Relaxed structures from a DFT study of an adatom of Cr on free-standing monolayer 2H-MoTe2

They can include metastable forms and reference structures, such as a clean host or a free molecule. Learned potentials proposed many of the starting structures, and made any amorphous part.

A slab (CrMo36Te72, charge +2, net moment 4 μB), relaxed in r2SCAN+rVV10:
109
Lattice="21.2375 0 0 -10.6187 18.3922 0 0 0 20" pbc="T T F"
Te -0.001 2.036 7.445
Te 3.544 2.046 7.389
Te 7.078 2.046 7.369
Te 10.619 2.048 7.359
Te 14.162 2.047 7.37
Te 17.695 2.044 7.388
Te -1.772 5.102 7.381
Te 1.775 5.101 7.38
Te 5.311 5.108 7.371
Te 8.852 5.111 7.357
Te 12.387 5.109 7.356
Te 15.926 5.107 7.372
Te -3.541 8.173 7.357
Te 0.001 8.167 7.37
Te 3.545 8.174 7.36
Te 7.081 8.174 7.359
Te 10.618 8.175 7.355
Te 14.159 8.174 7.357
Te -5.311 11.241 7.356
Te -1.768 11.241 7.359
Te 1.773 11.24 7.36
Te 5.312 11.242 7.36
Te 8.855 11.24 7.372
Te 12.384 11.239 7.372
Te -7.086 14.305 7.382
Te -3.547 14.309 7.368
Te 0.002 14.31 7.36
Te 3.552 14.311 7.37
Te 7.089 14.305 7.387
Te 10.618 14.303 7.386
Te -8.858 17.373 7.444
Te -5.314 17.38 7.38
Te -1.768 17.374 7.36
Te 1.772 17.372 7.361
Te 5.314 17.381 7.385
Te 8.86 17.376 7.445
Mo 3.564 0.019 9.202
Mo 7.09 0.001 9.167
Mo 10.622 0.004 9.157
Mo 14.147 0.005 9.17
Mo 17.677 0.02 9.205
Mo 1.802 3.079 9.202
Mo 5.317 3.07 9.178
Mo 8.849 3.07 9.159
Mo 12.388 3.069 9.159
Mo 15.925 3.068 9.18
Mo 19.433 3.08 9.203
Mo -3.542 6.139 9.167
Mo 0.003 6.125 9.176
Mo 3.543 6.139 9.168
Mo 7.087 6.131 9.159
Mo 10.622 6.135 9.155
Mo 14.149 6.134 9.158
Mo -5.308 9.199 9.156
Mo -1.777 9.197 9.158
Mo 1.777 9.195 9.159
Mo 5.313 9.2 9.158
Mo 8.851 9.19 9.16
Mo 12.388 9.186 9.158
Mo 7.078 12.248 9.17
Mo -7.074 12.251 9.167
Mo -3.541 12.256 9.157
Mo 0.003 12.266 9.156
Mo 3.542 12.261 9.161
Mo 10.62 12.262 9.18
Mo -5.313 15.335 9.175
Mo -1.77 15.33 9.159
Mo 1.773 15.328 9.16
Mo 5.317 15.334 9.179
Mo 8.857 15.296 9.205
Mo 12.383 15.29 9.203
Mo 0.002 0.002 9.253
Te 7.096 2.047 10.965
Te 10.619 2.047 10.955
Te 14.143 2.049 10.967
Te -0.001 2.136 10.995
Te 3.57 2.061 10.997
Te 17.669 2.061 11
Te -1.785 5.145 10.98
Te 1.787 5.143 10.981
Te 5.322 5.124 10.964
Te 8.856 5.113 10.956
Te 12.384 5.112 10.957
Te 15.916 5.125 10.962
Te -3.544 8.185 10.96
Te 0 8.185 10.957
Te 3.547 8.186 10.961
Te 7.081 8.173 10.957
Te 10.62 8.17 10.958
Te 14.16 8.175 10.955
Te -5.301 11.232 10.961
Te -1.766 11.242 10.953
Te 1.769 11.241 10.955
Te 5.303 11.233 10.964
Te 8.847 11.222 10.966
Te 12.395 11.221 10.963
Te -7.056 14.273 10.978
Te -3.533 14.3 10.957
Te 0 14.306 10.955
Te 3.535 14.302 10.962
Te 7.06 14.273 10.98
Te 10.62 14.273 11.002
Te -8.771 17.323 10.995
Te 8.775 17.327 10.999
Te -5.271 17.371 10.98
Te -1.757 17.37 10.96
Te 1.759 17.369 10.962
Te 5.272 17.372 10.981
Cr 0.006 0.005 12.645

A slab (CrMo36Te72, charge +2, net moment 4 μB), relaxed in r2SCAN+rVV10:
109
Lattice="21.2375 0 0 -10.6187 18.3922 0 0 0 20" pbc="T T F"
Te 3.544 2.048 7.27
Te 7.081 2.047 7.257
Te 10.62 2.047 7.258
Te 14.157 2.048 7.271
Te 0.012 2.051 7.296
Te 17.688 2.051 7.295
Te -1.768 5.107 7.269
Te 1.776 5.111 7.27
Te 5.313 5.111 7.265
Te 8.851 5.109 7.256
Te 12.387 5.111 7.264
Te 15.925 5.11 7.272
Te -3.542 8.17 7.266
Te 0.005 8.17 7.267
Te 3.544 8.174 7.257
Te 7.08 8.176 7.256
Te 10.621 8.176 7.257
Te 14.158 8.174 7.258
Te -5.308 11.24 7.26
Te -1.768 11.237 7.257
Te 1.771 11.241 7.259
Te 5.313 11.239 7.257
Te 8.851 11.238 7.264
Te 12.388 11.239 7.258
Te -7.084 14.306 7.266
Te -3.541 14.308 7.257
Te 0.005 14.308 7.257
Te 3.548 14.306 7.267
Te 7.083 14.302 7.27
Te 10.618 14.302 7.271
Te -8.85 17.373 7.269
Te -5.311 17.377 7.267
Te -1.768 17.371 7.259
Te 1.774 17.377 7.266
Te 5.313 17.373 7.269
Te 8.85 17.359 7.295
Mo 3.534 0.003 9.069
Mo 7.086 0.008 9.058
Mo 10.616 0.008 9.058
Mo 14.165 0.002 9.07
Mo -1.77 3.081 9.079
Mo 1.801 3.084 9.082
Mo 5.317 3.066 9.063
Mo 8.85 3.065 9.056
Mo 12.384 3.067 9.064
Mo 15.902 3.082 9.082
Mo -3.536 6.127 9.07
Mo 0 6.125 9.069
Mo 3.543 6.137 9.063
Mo 7.088 6.136 9.056
Mo 10.614 6.135 9.057
Mo 14.156 6.137 9.064
Mo -1.769 9.195 9.059
Mo 1.78 9.198 9.058
Mo 5.31 9.197 9.056
Mo 8.85 9.19 9.057
Mo 12.391 9.198 9.057
Mo 15.922 9.197 9.059
Mo -3.534 12.264 9.055
Mo -0.002 12.264 9.055
Mo 3.545 12.255 9.058
Mo 7.078 12.257 9.064
Mo 10.623 12.257 9.064
Mo 14.156 12.255 9.059
Mo -8.851 15.332 9.07
Mo -5.31 15.329 9.059
Mo -1.768 15.324 9.055
Mo 1.773 15.329 9.058
Mo 5.315 15.332 9.069
Mo 8.85 15.296 9.082
Mo -10.605 18.385 9.079
Mo 7.068 18.386 9.079
Te 3.568 2.045 10.871
Te 7.088 2.046 10.86
Te 10.612 2.046 10.859
Te 14.133 2.044 10.871
Te 0.018 2.054 10.858
Te 17.683 2.054 10.86
Te -1.768 5.125 10.875
Te 1.785 5.133 10.871
Te 5.32 5.115 10.856
Te 8.85 5.109 10.855
Te 12.38 5.115 10.857
Te 15.917 5.132 10.87
Te -3.542 8.182 10.857
Te 0.006 8.182 10.855
Te 3.546 8.181 10.86
Te 7.08 8.175 10.855
Te 10.621 8.176 10.855
Te 14.155 8.181 10.86
Te -5.305 11.242 10.854
Te -1.768 11.241 10.854
Te 1.768 11.242 10.854
Te 5.308 11.233 10.859
Te 8.85 11.229 10.857
Te 12.393 11.234 10.86
Te -7.074 14.299 10.857
Te -3.538 14.306 10.854
Te 0.001 14.306 10.854
Te 3.537 14.299 10.856
Te 7.067 14.283 10.871
Te 10.633 14.284 10.871
Te -8.835 17.364 10.875
Te -5.3 17.372 10.856
Te -1.768 17.368 10.854
Te 1.764 17.371 10.856
Te 5.298 17.364 10.874
Te 8.85 17.353 10.859
Cr 19.472 1.023 12.744

A slab (CrMo36Te72, charge +1, net moment 5 μB), relaxed in r2SCAN+rVV10:
109
Lattice="21.2375 0 0 -10.6187 18.3922 0 0 0 20" pbc="T T F"
Te 0.011 2.05 7.319
Te 3.547 2.049 7.296
Te 7.082 2.045 7.286
Te 10.617 2.046 7.287
Te 14.153 2.049 7.296
Te 17.688 2.05 7.318
Te -1.769 5.109 7.298
Te 1.778 5.112 7.295
Te 5.313 5.111 7.289
Te 8.85 5.111 7.285
Te 12.386 5.111 7.29
Te 15.921 5.112 7.297
Te -3.541 8.17 7.293
Te 0.002 8.17 7.293
Te 3.543 8.176 7.286
Te 7.081 8.174 7.284
Te 10.618 8.174 7.285
Te 14.156 8.176 7.287
Te -5.31 11.239 7.289
Te -1.77 11.238 7.288
Te 1.771 11.239 7.287
Te 5.31 11.237 7.286
Te 8.85 11.236 7.29
Te 12.389 11.237 7.287
Te -7.083 14.305 7.294
Te -3.541 14.306 7.288
Te 0.002 14.306 7.288
Te 3.545 14.305 7.293
Te 7.081 14.297 7.295
Te 10.618 14.297 7.296
Te -8.849 17.371 7.297
Te -5.311 17.374 7.293
Te -1.769 17.372 7.288
Te 1.773 17.374 7.292
Te 5.31 17.371 7.296
Te 8.85 17.358 7.319
Mo 3.537 0.005 9.094
Mo 7.081 0.005 9.085
Mo 10.618 0.004 9.084
Mo 14.161 0.004 9.093
Mo -1.77 3.08 9.101
Mo 1.798 3.082 9.102
Mo 5.319 3.067 9.088
Mo 8.849 3.068 9.083
Mo 12.38 3.068 9.088
Mo 15.902 3.081 9.103
Mo 0.004 6.126 9.093
Mo 3.546 6.137 9.088
Mo 7.082 6.133 9.083
Mo 10.617 6.132 9.083
Mo 14.152 6.137 9.089
Mo 17.696 6.127 9.094
Mo -1.77 9.194 9.085
Mo 1.774 9.196 9.084
Mo 5.313 9.195 9.082
Mo 8.849 9.192 9.083
Mo 12.386 9.195 9.083
Mo 15.925 9.195 9.085
Mo -3.54 12.261 9.083
Mo 0.002 12.261 9.082
Mo 3.543 12.258 9.084
Mo 7.076 12.253 9.088
Mo 10.622 12.253 9.088
Mo 14.156 12.258 9.085
Mo -5.311 15.328 9.086
Mo -1.77 15.328 9.083
Mo 1.772 15.328 9.084
Mo 5.316 15.327 9.092
Mo 8.849 15.294 9.103
Mo 12.383 15.327 9.094
Mo -10.605 18.385 9.102
Mo 7.067 18.385 9.101
Te 3.568 2.047 10.891
Te 7.088 2.045 10.883
Te 10.611 2.045 10.882
Te 14.131 2.046 10.891
Te 0.023 2.057 10.877
Te 17.677 2.056 10.878
Te -1.769 5.125 10.894
Te 1.787 5.132 10.892
Te 5.319 5.114 10.881
Te 8.849 5.111 10.879
Te 12.38 5.114 10.882
Te 15.913 5.131 10.892
Te -3.542 8.18 10.882
Te 0.004 8.18 10.881
Te 3.546 8.181 10.881
Te 7.081 8.174 10.879
Te 10.617 8.173 10.88
Te 14.153 8.181 10.883
Te -5.308 11.24 10.88
Te -1.769 11.241 10.878
Te 1.77 11.24 10.879
Te 5.306 11.232 10.882
Te 8.849 11.229 10.881
Te 12.392 11.232 10.883
Te -7.076 14.3 10.882
Te -3.538 14.305 10.879
Te 0 14.305 10.878
Te 3.537 14.3 10.88
Te 7.068 14.279 10.891
Te 10.63 14.28 10.892
Te 8.849 17.345 10.877
Te -8.835 17.363 10.894
Te -5.303 17.371 10.882
Te -1.769 17.37 10.879
Te 1.764 17.37 10.881
Te 5.296 17.362 10.893
Cr 19.468 1.021 12.716

A slab (CrMo36Te72, net moment 6 μB), relaxed in r2SCAN+rVV10:
109
Lattice="21.2375 0 0 -10.6187 18.3922 0 0 0 20" pbc="T T F"
Te 3.543 2.045 7.324
Te 7.079 2.044 7.313
Te 10.621 2.044 7.305
Te 14.163 2.043 7.315
Te 17.699 2.045 7.324
Te -1.771 5.102 7.324
Te 1.771 5.101 7.324
Te 5.309 5.107 7.313
Te 8.85 5.11 7.303
Te 12.39 5.109 7.303
Te 15.93 5.107 7.314
Te -3.539 8.174 7.307
Te 0.001 8.167 7.315
Te 3.54 8.174 7.307
Te 7.08 8.176 7.305
Te 10.619 8.176 7.302
Te 14.158 8.176 7.306
Te -5.308 11.241 7.306
Te -1.769 11.239 7.309
Te 1.771 11.239 7.308
Te 5.31 11.242 7.306
Te 8.851 11.245 7.313
Te 12.388 11.244 7.314
Te -7.083 14.309 7.324
Te -3.544 14.309 7.315
Te 0.001 14.306 7.308
Te 3.546 14.309 7.315
Te 7.088 14.311 7.325
Te 10.621 14.305 7.323
Te -5.314 17.376 7.323
Te -1.768 17.371 7.307
Te 1.772 17.37 7.306
Te 5.318 17.375 7.325
Te 0.002 2.028 7.374
Te -8.86 17.379 7.375
Te 8.865 17.379 7.374
Mo 3.566 0.024 9.132
Mo 7.089 0 9.108
Mo 10.621 0 9.1
Mo 17.677 0.024 9.133
Mo 1.804 3.074 9.132
Mo 5.314 3.067 9.114
Mo 8.853 3.068 9.1
Mo 12.388 3.069 9.1
Mo 15.928 3.067 9.115
Mo 19.437 3.075 9.132
Mo -3.542 6.139 9.108
Mo 0 6.128 9.117
Mo 3.543 6.137 9.108
Mo 7.083 6.133 9.1
Mo 10.62 6.133 9.097
Mo 14.155 6.132 9.1
Mo -5.308 9.197 9.1
Mo -1.77 9.195 9.104
Mo 1.772 9.196 9.103
Mo 5.31 9.198 9.1
Mo 8.851 9.195 9.1
Mo 12.387 9.195 9.1
Mo -7.072 12.256 9.108
Mo -3.539 12.26 9.104
Mo 0.001 12.262 9.102
Mo 3.54 12.26 9.103
Mo 7.074 12.257 9.107
Mo 10.619 12.262 9.114
Mo -5.309 15.33 9.117
Mo -1.768 15.329 9.104
Mo 1.769 15.329 9.104
Mo 5.312 15.329 9.118
Mo 8.862 15.296 9.133
Mo 12.382 15.294 9.132
Mo 3.533 18.389 9.108
Mo 0.001 0 9.187
Te 7.092 2.047 10.9
Te 10.621 2.045 10.894
Te 14.149 2.046 10.9
Te 0.002 2.114 10.949
Te 3.567 2.059 10.935
Te 17.675 2.058 10.936
Te -1.782 5.131 10.914
Te 1.782 5.13 10.914
Te 5.319 5.118 10.9
Te 8.853 5.112 10.893
Te 12.386 5.112 10.894
Te 15.921 5.118 10.901
Te -3.542 8.182 10.9
Te 0.001 8.18 10.901
Te 3.544 8.181 10.899
Te 7.081 8.175 10.894
Te 10.619 8.173 10.894
Te 14.157 8.175 10.894
Te -5.304 11.234 10.9
Te -1.768 11.24 10.897
Te 1.77 11.24 10.897
Te 5.305 11.235 10.9
Te 8.846 11.231 10.9
Te 12.393 11.231 10.899
Te -7.064 14.285 10.914
Te -3.532 14.302 10.901
Te 0.001 14.304 10.897
Te 3.534 14.302 10.901
Te 7.069 14.285 10.913
Te 10.622 14.277 10.937
Te -8.786 17.336 10.948
Te -5.282 17.371 10.914
Te -1.761 17.37 10.9
Te 1.764 17.369 10.9
Te 5.287 17.37 10.915
Te 8.791 17.336 10.951
Cr 0.004 0.002 12.698

A slab (CrMo36Te72, net moment 6 μB), relaxed in r2SCAN+rVV10:
109
Lattice="21.2375 0 0 -10.6187 18.3922 0 0 0 20" pbc="T T F"
Te -0.003 2.041 7.239
Te 3.543 2.042 7.206
Te 7.081 2.043 7.2
Te 10.618 2.043 7.2
Te 14.156 2.043 7.205
Te 17.703 2.042 7.238
Te -1.771 5.096 7.23
Te 1.769 5.111 7.208
Te 5.308 5.109 7.203
Te 8.849 5.11 7.199
Te 12.389 5.11 7.201
Te 15.928 5.113 7.207
Te -3.537 8.168 7.212
Te -0.002 8.166 7.214
Te 3.539 8.175 7.203
Te 7.079 8.175 7.198
Te 10.62 8.175 7.197
Te 14.16 8.177 7.201
Te -5.306 11.239 7.203
Te -1.768 11.236 7.207
Te 1.769 11.238 7.204
Te 5.307 11.239 7.199
Te 8.849 11.241 7.199
Te 12.393 11.239 7.199
Te -7.079 14.309 7.208
Te -3.538 14.305 7.204
Te 0.003 14.305 7.204
Te 3.544 14.309 7.209
Te 7.077 14.304 7.202
Te 10.624 14.303 7.201
Te -8.857 17.376 7.224
Te -5.313 17.372 7.209
Te -1.768 17.37 7.203
Te 1.776 17.372 7.208
Te 5.32 17.378 7.225
Te 8.851 17.375 7.237
Mo 3.542 0.002 9.01
Mo 7.082 0.002 8.998
Mo 10.619 0.003 8.997
Mo 14.159 0.004 9.009
Mo 17.697 -0.001 9.037
Mo -1.769 3.065 9.041
Mo 1.791 3.077 8.999
Mo 5.316 3.064 8.998
Mo 8.85 3.067 8.995
Mo 12.383 3.066 8.996
Mo 15.907 3.078 8.999
Mo 0.002 6.127 9.014
Mo 3.541 6.135 8.999
Mo 7.08 6.133 8.994
Mo 10.617 6.133 8.993
Mo 14.155 6.137 8.998
Mo 17.694 6.129 9.013
Mo -5.31 9.197 8.999
Mo -1.769 9.196 9.005
Mo 1.771 9.196 9.001
Mo 5.31 9.197 8.995
Mo 8.849 9.195 8.992
Mo 12.388 9.197 8.994
Mo -7.077 12.26 8.997
Mo -3.538 12.261 8.999
Mo 0.001 12.262 8.999
Mo 3.54 12.26 8.997
Mo 7.075 12.257 8.994
Mo 10.624 12.258 8.994
Mo -5.306 15.327 9.001
Mo -1.767 15.327 8.998
Mo 1.77 15.328 9.001
Mo 5.314 15.327 9.008
Mo 8.852 15.3 8.994
Mo 12.387 15.324 9.008
Mo -10.615 18.39 9.038
Te 3.556 2.049 10.801
Te 7.085 2.045 10.792
Te 10.615 2.046 10.792
Te 0.02 2.052 10.833
Te 14.142 2.05 10.8
Te 17.678 2.053 10.832
Te -1.771 5.122 10.82
Te 1.783 5.116 10.804
Te 5.315 5.111 10.79
Te 8.849 5.112 10.788
Te 12.383 5.113 10.789
Te 15.913 5.119 10.802
Te -3.542 8.179 10.8
Te 0.003 8.178 10.8
Te 3.544 8.177 10.793
Te 7.082 8.175 10.789
Te 10.618 8.176 10.788
Te 14.155 8.179 10.792
Te -5.308 11.24 10.793
Te -1.768 11.242 10.796
Te 1.771 11.24 10.793
Te 5.309 11.237 10.791
Te 8.85 11.236 10.786
Te 12.39 11.237 10.79
Te -7.074 14.3 10.795
Te -3.535 14.304 10.794
Te 0 14.305 10.794
Te 3.538 14.301 10.795
Te 7.079 14.289 10.797
Te 10.623 14.288 10.798
Te 8.85 17.346 10.829
Te -8.834 17.36 10.815
Te -5.301 17.37 10.797
Te -1.768 17.371 10.791
Te 1.765 17.371 10.796
Te 5.296 17.363 10.815
Cr 19.459 1.018 12.803

A slab (CrMo36Te72, net moment 4 μB), relaxed in r2SCAN+rVV10:
109
Lattice="21.2375 0 0 -10.6187 18.3922 0 0 0 20" pbc="T T F"
Te 7.082 2.044 7.435
Te 1.769 5.106 7.447
Te 5.311 5.104 7.437
Te 8.853 5.104 7.436
Te 12.394 5.105 7.446
Te -3.538 8.181 7.44
Te 0 8.184 7.432
Te 3.539 8.167 7.435
Te 7.081 8.167 7.43
Te 10.623 8.168 7.435
Te 14.161 8.184 7.431
Te -5.307 11.248 7.432
Te -1.77 11.248 7.432
Te 1.764 11.234 7.428
Te 12.396 11.236 7.428
Te -3.537 14.313 7.431
Te 3.535 14.285 7.436
Te 7.084 14.27 7.449
Te 10.623 14.291 7.441
Te -5.311 17.376 7.439
Te -1.762 17.376 7.437
Te 3.529 2.045 7.456
Te 10.636 2.043 7.458
Te 14.179 2.047 7.476
Te -0.014 2.05 7.479
Te 17.702 2.095 7.503
Te -1.761 5.128 7.463
Te 15.924 5.125 7.465
Te 5.304 11.23 7.451
Te 8.855 11.231 7.452
Te -7.089 14.316 7.452
Te 0.014 14.315 7.454
Te -8.868 17.38 7.459
Te 1.796 17.378 7.458
Te 5.373 17.359 7.599
Te 8.8 17.365 7.589
Mo 7.083 0.004 9.231
Mo 5.316 3.064 9.235
Mo 8.848 3.064 9.234
Mo 3.542 6.127 9.233
Mo 7.082 6.128 9.229
Mo 10.621 6.126 9.232
Mo 0.014 6.159 9.241
Mo 14.147 6.159 9.241
Mo -5.308 9.206 9.23
Mo -1.768 9.207 9.23
Mo 1.767 9.198 9.227
Mo 5.311 9.177 9.23
Mo 8.85 9.177 9.23
Mo 12.394 9.199 9.227
Mo 3.51 12.248 9.239
Mo 7.078 12.239 9.25
Mo -7.078 12.256 9.23
Mo -3.538 12.272 9.227
Mo 0.002 12.254 9.23
Mo 10.649 12.251 9.238
Mo -5.301 15.333 9.232
Mo -1.775 15.334 9.232
Mo -7.075 18.385 9.244
Mo 0.003 18.382 9.244
Mo 0.04 0.028 9.287
Mo 14.123 0.028 9.286
Mo -1.75 3.118 9.288
Mo 1.764 3.075 9.259
Mo 12.403 3.075 9.258
Mo 15.913 3.111 9.288
Mo -3.537 6.154 9.252
Mo 5.298 15.174 9.277
Mo 8.857 15.191 9.278
Mo 1.795 15.33 9.252
Mo 12.371 15.331 9.252
Mo 17.712 0.171 9.377
Te 3.551 2.045 11.033
Te 7.083 2.043 11.03
Te 10.614 2.044 11.031
Te 1.78 5.127 11.039
Te 5.315 5.108 11.025
Te 8.849 5.108 11.026
Te 12.383 5.126 11.039
Te -3.538 8.205 11.033
Te 0.004 8.2 11.032
Te 3.539 8.171 11.023
Te 7.081 8.165 11.027
Te 10.623 8.171 11.022
Te 14.157 8.2 11.031
Te -5.304 11.25 11.024
Te -1.773 11.249 11.025
Te 1.755 11.225 11.034
Te 5.295 11.212 11.025
Te 8.864 11.213 11.024
Te 12.405 11.227 11.033
Te -7.071 14.303 11.022
Te -3.537 14.308 11.028
Te -0.003 14.303 11.02
Te 5.25 17.281 11.027
Te 8.924 17.286 11.04
Te -5.297 17.37 11.031
Te -1.775 17.37 11.032
Te 0.016 2.067 11.075
Te 14.148 2.064 11.077
Te 17.701 2.258 11.14
Te -1.743 5.185 11.055
Te 15.905 5.182 11.052
Te 3.503 14.247 11.075
Te 7.083 14.229 11.086
Te 10.655 14.252 11.069
Te -8.816 17.366 11.06
Te 1.745 17.364 11.061
Cr 17.698 0.031 12.572

A slab (CrMo36Te72, charge +1, net moment 5 μB), relaxed in HSE06:
109
Lattice="21.0747 0 0 -10.5374 18.2512 0 0 0 20" pbc="T T F"
Te 3.519 2.032 7.324
Te 7.027 2.031 7.315
Te 10.538 2.03 7.307
Te 14.05 2.031 7.314
Te 17.558 2.031 7.323
Te -1.76 5.067 7.321
Te 1.763 5.067 7.321
Te 5.273 5.069 7.315
Te 8.784 5.07 7.306
Te 12.293 5.07 7.305
Te 15.804 5.069 7.314
Te -3.513 8.112 7.306
Te 0.002 8.105 7.314
Te 3.516 8.112 7.307
Te 7.029 8.11 7.307
Te 10.539 8.11 7.305
Te 14.049 8.11 7.306
Te -5.268 11.152 7.306
Te -1.756 11.153 7.307
Te 1.759 11.153 7.307
Te 5.272 11.152 7.307
Te 8.785 11.151 7.315
Te 12.293 11.151 7.315
Te -7.029 14.192 7.321
Te -3.517 14.199 7.314
Te 0.001 14.197 7.307
Te 3.52 14.199 7.315
Te 7.032 14.192 7.321
Te 10.539 14.189 7.324
Te -5.268 17.244 7.322
Te -1.755 17.239 7.307
Te 1.756 17.239 7.307
Te 5.27 17.243 7.321
Te 0.001 2.027 7.362
Te -8.781 17.238 7.362
Te 8.783 17.238 7.361
Mo 0 0 9.149
Mo 3.534 0.018 9.126
Mo 7.034 0.001 9.103
Mo 10.538 0.002 9.096
Mo 14.043 0.001 9.102
Mo 17.542 0.018 9.125
Mo 5.273 3.044 9.111
Mo 8.785 3.045 9.097
Mo 12.292 3.045 9.097
Mo 15.804 3.044 9.11
Mo 1.783 3.052 9.126
Mo 19.294 3.052 9.125
Mo -3.516 6.09 9.102
Mo 0.002 6.076 9.107
Mo 3.519 6.09 9.103
Mo 7.031 6.084 9.097
Mo 10.539 6.083 9.095
Mo 14.047 6.084 9.097
Mo -5.269 9.125 9.095
Mo -1.758 9.125 9.096
Mo 1.761 9.125 9.096
Mo 5.272 9.125 9.096
Mo 8.784 9.121 9.097
Mo 12.293 9.121 9.097
Mo -7.021 12.16 9.103
Mo -3.514 12.166 9.096
Mo 0.002 12.168 9.094
Mo 3.517 12.165 9.097
Mo 7.024 12.159 9.103
Mo 10.539 12.163 9.111
Mo -5.275 15.213 9.108
Mo -1.754 15.212 9.097
Mo 1.757 15.213 9.097
Mo 5.277 15.213 9.108
Mo 8.787 15.183 9.126
Mo 12.291 15.182 9.126
Te 3.537 2.042 10.914
Te 7.04 2.031 10.891
Te 10.539 2.029 10.885
Te 14.037 2.031 10.89
Te 17.539 2.042 10.913
Te 0.001 2.091 10.895
Te -1.769 5.096 10.899
Te 1.772 5.096 10.9
Te 5.28 5.08 10.891
Te 8.787 5.072 10.886
Te 12.291 5.072 10.886
Te 15.798 5.08 10.89
Te -3.515 8.12 10.887
Te 0.001 8.117 10.885
Te 3.518 8.12 10.888
Te 7.028 8.111 10.885
Te 10.539 8.107 10.886
Te 14.05 8.111 10.885
Te -5.262 11.146 10.888
Te 5.265 11.146 10.888
Te 8.779 11.139 10.891
Te 12.299 11.139 10.89
Te -1.754 11.154 10.883
Te 1.757 11.154 10.883
Te -7.008 14.17 10.9
Te -3.507 14.193 10.885
Te 0.001 14.194 10.883
Te 3.51 14.193 10.885
Te 7.011 14.17 10.9
Te 10.538 14.168 10.914
Te -8.726 17.206 10.896
Te -5.239 17.237 10.9
Te -1.746 17.236 10.888
Te 1.748 17.236 10.888
Te 5.24 17.237 10.9
Te 8.727 17.206 10.896
Cr 0.001 0.001 12.695

A slab (CrMo36Te72, charge +1, net moment 5 μB), relaxed in HSE06:
109
Lattice="21.0747 0 0 -10.5374 18.2512 0 0 0 20" pbc="T T F"
Te 3.517 2.034 7.237
Te 7.026 2.03 7.227
Te 10.535 2.03 7.225
Te 14.046 2.034 7.234
Te 17.551 2.034 7.249
Te -1.756 5.072 7.23
Te 1.764 5.07 7.236
Te 5.271 5.071 7.23
Te 8.781 5.071 7.225
Te 12.291 5.071 7.228
Te 15.799 5.07 7.234
Te -3.515 8.109 7.228
Te 0.003 8.108 7.229
Te 3.516 8.112 7.226
Te 7.026 8.111 7.225
Te 10.536 8.111 7.224
Te 14.047 8.112 7.224
Te -5.271 11.153 7.224
Te -1.756 11.152 7.223
Te 1.759 11.153 7.225
Te 5.27 11.151 7.226
Te 8.781 11.151 7.23
Te 12.292 11.152 7.226
Te -7.03 14.196 7.23
Te -3.515 14.197 7.225
Te 0.002 14.197 7.224
Te 3.517 14.195 7.23
Te 7.028 14.189 7.237
Te 10.534 14.189 7.237
Te -8.779 17.236 7.234
Te -5.271 17.242 7.232
Te -1.757 17.24 7.225
Te 1.758 17.241 7.23
Te 5.267 17.236 7.232
Te 0.012 2.034 7.251
Te 8.781 17.224 7.25
Mo 3.509 0.005 9.025
Mo 7.026 0.003 9.016
Mo 10.536 0.003 9.015
Mo 14.053 0.004 9.022
Mo 5.275 3.043 9.022
Mo 8.781 3.044 9.015
Mo 12.287 3.043 9.019
Mo -1.757 3.056 9.025
Mo 1.778 3.055 9.037
Mo 15.785 3.054 9.034
Mo 0.002 6.08 9.022
Mo 3.517 6.089 9.021
Mo 7.027 6.085 9.015
Mo 10.535 6.085 9.014
Mo 14.046 6.089 9.018
Mo 17.561 6.08 9.021
Mo -1.756 9.124 9.013
Mo 1.76 9.125 9.015
Mo 5.271 9.125 9.015
Mo 8.782 9.123 9.015
Mo 12.292 9.124 9.013
Mo 15.803 9.125 9.013
Mo -3.513 12.167 9.011
Mo 0.001 12.167 9.011
Mo 3.515 12.165 9.015
Mo 7.023 12.161 9.021
Mo 10.539 12.161 9.021
Mo 14.047 12.165 9.015
Mo -5.271 15.211 9.015
Mo -1.756 15.211 9.012
Mo 1.759 15.21 9.015
Mo 5.273 15.21 9.023
Mo 8.781 15.186 9.037
Mo 12.289 15.21 9.024
Mo -10.527 18.244 9.027
Mo 7.014 18.245 9.025
Te 0.009 2.034 10.794
Te 3.536 2.029 10.817
Te 7.033 2.028 10.807
Te 10.53 2.028 10.806
Te 14.026 2.029 10.814
Te 17.552 2.034 10.794
Te -1.757 5.084 10.812
Te 1.769 5.091 10.815
Te 5.276 5.075 10.807
Te 8.782 5.071 10.804
Te 12.287 5.074 10.805
Te 15.794 5.09 10.813
Te -3.514 8.117 10.802
Te 0.002 8.117 10.803
Te 3.516 8.119 10.806
Te 7.026 8.111 10.804
Te 10.537 8.111 10.803
Te 14.046 8.118 10.804
Te 5.265 11.147 10.807
Te 8.781 11.144 10.807
Te 12.297 11.146 10.806
Te -5.267 11.154 10.801
Te -1.756 11.155 10.799
Te 1.755 11.154 10.801
Te -7.021 14.191 10.805
Te -3.511 14.195 10.8
Te -0.001 14.195 10.8
Te 3.509 14.191 10.804
Te 7.014 14.174 10.816
Te 10.548 14.174 10.816
Te -8.77 17.231 10.814
Te -5.263 17.237 10.805
Te -1.756 17.236 10.802
Te 1.751 17.237 10.803
Te 5.257 17.231 10.813
Te 8.78 17.226 10.797
Cr 19.318 1.018 12.777
